Relaxed structures: Fm-3m ZrN(100) on P63/mmc Zr(0001)

7 cells of ZrN(100) on 8 of Zr(0001), with [011] along [11-20]; the film is strained by −0.1% and −1.1% in the plane and +0.4% along its normal. The learned potential PET-MAD placed the film on the substrate, for up to three pairs of terminations. DFT then relaxed up to 6 Å on each side of the interface, with the rest of the substrate held and the rest of the film rigid, and the same atoms of each slab alone.

The interface (42 N and 82 Zr atoms), relaxed in r2SCAN+rVV10:
124
Lattice="3.2363 0 0 0 22.4219 0 0 0 38.4" pbc="T T F"
Zr 1.607 0.934 7.084
Zr 3.225 3.737 7.084
Zr 1.607 6.539 7.084
Zr 3.225 9.342 7.084
Zr 1.607 12.145 7.084
Zr 3.225 14.948 7.084
Zr 1.607 17.75 7.084
Zr 3.225 20.553 7.084
Zr 0.001 1.866 9.511
Zr 1.619 4.669 9.511
Zr 0.001 7.472 9.511
Zr 1.619 10.275 9.511
Zr 0.001 13.077 9.511
Zr 1.619 15.88 9.511
Zr 0.001 18.683 9.511
Zr 1.619 21.486 9.511
Zr 1.618 0.934 12.119
Zr 0 3.737 12.119
Zr 1.618 6.54 12.119
Zr 0 9.342 12.119
Zr 1.618 12.145 12.119
Zr 0 14.948 12.119
Zr 1.618 17.751 12.119
Zr 0 20.553 12.119
Zr 2.901 2.155 14.421
Zr 1.828 21.384 14.491
Zr 3.214 7.54 14.65
Zr 1.529 15.988 14.719
Zr 0.252 18.751 14.703
Zr 0.27 13.2 14.803
Zr 1.164 4.738 14.901
Zr 1.324 10.323 14.898
Zr 0.868 0.702 16.418
Zr 2.45 11.904 17.413
Zr 2.477 2.802 17.489
Zr 2.563 5.74 17.479
Zr 2.516 8.785 17.453
Zr 2.629 15.036 17.453
Zr 2.313 18.076 17.49
Zr 2.577 21.008 17.48
Zr 0.893 0.694 19.594
N 2.507 2.347 19.762
Zr 0.892 3.979 19.83
N 2.516 5.585 19.811
Zr 0.888 7.161 19.806
N 2.51 8.749 19.8
Zr 0.891 10.329 19.77
N 2.5 11.905 19.784
Zr 0.886 13.48 19.774
N 2.518 15.062 19.793
Zr 0.879 16.652 19.807
N 2.472 18.226 19.807
Zr 0.87 19.834 19.822
N 2.506 21.465 19.759
N 0.886 0.692 21.974
Zr 2.505 2.283 22.032
Zr 2.505 21.522 22.032
N 0.888 3.897 22.069
Zr 2.507 5.519 22.066
N 0.889 7.121 22.076
Zr 2.507 8.72 22.057
N 0.888 10.312 22.056
Zr 2.504 11.905 22.051
N 0.886 13.496 22.059
Zr 2.504 15.086 22.056
N 0.881 16.689 22.076
Zr 2.495 18.291 22.062
N 0.882 19.909 22.069
Zr 0.885 0.692 24.357
N 2.504 2.294 24.357
Zr 0.885 3.895 24.357
N 2.504 5.497 24.357
Zr 0.885 7.098 24.357
N 2.504 8.7 24.357
Zr 0.885 10.302 24.357
N 2.504 11.903 24.357
Zr 0.886 13.505 24.357
N 2.504 15.106 24.357
Zr 0.886 16.708 24.357
N 2.504 18.309 24.357
Zr 0.885 19.911 24.357
N 2.504 21.512 24.357
N 0.885 0.692 26.657
Zr 2.504 2.294 26.657
N 0.885 3.895 26.657
Zr 2.504 5.497 26.657
N 0.885 7.098 26.657
Zr 2.504 8.7 26.657
N 0.885 10.302 26.657
Zr 2.504 11.903 26.657
N 0.886 13.505 26.657
Zr 2.504 15.106 26.657
N 0.886 16.708 26.657
Zr 2.504 18.309 26.657
N 0.885 19.911 26.657
Zr 2.504 21.512 26.657
Zr 0.885 0.691 28.936
Zr 0.885 3.894 28.936
Zr 0.885 7.097 28.936
Zr 0.885 10.3 28.936
Zr 0.885 13.503 28.936
Zr 0.885 16.706 28.936
Zr 0.885 19.91 28.936
N 2.506 2.293 28.969
N 2.506 5.496 28.969
N 2.506 8.699 28.969
N 2.506 11.902 28.969
N 2.506 15.105 28.969
N 2.506 18.308 28.969
N 2.506 21.512 28.969
Zr 2.505 2.294 31.127
Zr 2.505 5.497 31.127
Zr 2.505 8.7 31.127
Zr 2.505 11.903 31.127
Zr 2.505 15.107 31.127
Zr 2.505 18.31 31.127
Zr 2.505 21.513 31.127
N 0.889 0.693 31.333
N 0.889 3.896 31.333
N 0.889 7.1 31.333
N 0.889 10.303 31.333
N 0.889 13.506 31.333
N 0.889 16.709 31.333
N 0.889 19.912 31.333

The strained slab of Fm-3m ZrN(100) alone (42 N and 42 Zr atoms), relaxed in r2SCAN+rVV10:
84
Lattice="3.2363 0 0 0 22.4219 0 0 0 25.6" pbc="T T F"
N 2.493 2.282 7.021
N 2.493 5.485 7.021
N 2.493 8.688 7.021
N 2.493 11.891 7.021
N 2.493 15.094 7.021
N 2.493 18.297 7.021
N 2.493 21.5 7.021
Zr 0.874 0.68 7.192
Zr 0.874 3.883 7.192
Zr 0.874 7.086 7.192
Zr 0.874 10.29 7.192
Zr 0.874 13.493 7.192
Zr 0.874 16.696 7.192
Zr 0.874 19.899 7.192
N 0.874 0.68 9.346
N 0.874 3.883 9.346
N 0.874 7.086 9.346
N 0.874 10.289 9.346
N 0.874 13.492 9.346
N 0.874 16.696 9.346
N 0.874 19.899 9.346
Zr 2.493 2.282 9.394
Zr 2.493 5.485 9.394
Zr 2.493 8.688 9.394
Zr 2.493 11.891 9.394
Zr 2.493 15.094 9.394
Zr 2.493 18.297 9.394
Zr 2.493 21.5 9.394
Zr 0.874 0.68 11.651
N 2.493 2.282 11.651
Zr 0.874 3.883 11.651
N 2.493 5.485 11.651
Zr 0.874 7.086 11.651
N 2.492 8.688 11.651
Zr 0.874 10.289 11.651
N 2.493 11.891 11.651
Zr 0.874 13.492 11.651
N 2.493 15.094 11.651
Zr 0.874 16.696 11.651
N 2.493 18.297 11.651
Zr 0.874 19.899 11.651
N 2.493 21.5 11.651
N 0.874 0.68 13.951
Zr 2.493 2.282 13.951
N 0.874 3.883 13.951
Zr 2.493 5.485 13.951
N 0.874 7.086 13.951
Zr 2.492 8.688 13.951
N 0.874 10.289 13.951
Zr 2.493 11.891 13.951
N 0.874 13.492 13.951
Zr 2.493 15.094 13.951
N 0.874 16.696 13.951
Zr 2.493 18.297 13.951
N 0.874 19.899 13.951
Zr 2.493 21.5 13.951
Zr 0.874 0.679 16.231
Zr 0.874 3.882 16.231
Zr 0.874 7.085 16.231
Zr 0.874 10.288 16.231
Zr 0.874 13.491 16.231
Zr 0.874 16.694 16.231
Zr 0.874 19.898 16.231
N 2.494 2.281 16.263
N 2.494 5.484 16.263
N 2.494 8.687 16.263
N 2.494 11.89 16.263
N 2.494 15.093 16.263
N 2.494 18.296 16.263
N 2.494 21.5 16.263
Zr 2.494 2.282 18.421
Zr 2.494 5.485 18.421
Zr 2.494 8.688 18.421
Zr 2.494 11.891 18.421
Zr 2.494 15.095 18.421
Zr 2.494 18.298 18.421
Zr 2.494 21.501 18.421
N 0.878 0.681 18.627
N 0.878 3.884 18.627
N 0.878 7.088 18.627
N 0.878 10.291 18.627
N 0.878 13.494 18.627
N 0.878 16.697 18.627
N 0.878 19.9 18.627
